Relaxed surfaces of TaNTi (P4/nmm)

Miller indices refer to the conventional cell with roughly a = 3.1 Å, c = 8.3 Å. A slab's termination, or an adsorbate's site, needn't be the most stable one. Unless it was free, the lattice is the bulk crystal's, which may come from another functional.

A (001) slab (4 N, 4 Ta and 4 Ti atoms), relaxed in r2SCAN:
12
Lattice="2.9542 0 0 0 2.9542 0 0 0 30.3245" pbc="T T F"
N 0.739 0.739 7.389
Ti 2.216 2.216 7.538
Ta 0.739 0.739 9.622
Ta 2.216 2.216 11.945
N 2.216 2.216 14.072
Ti 0.739 0.739 14.16
Ti 2.216 2.216 16.165
N 0.739 0.739 16.253
Ta 0.739 0.739 18.38
Ta 2.216 2.216 20.702
Ti 0.739 0.739 22.787
N 2.216 2.216 22.935
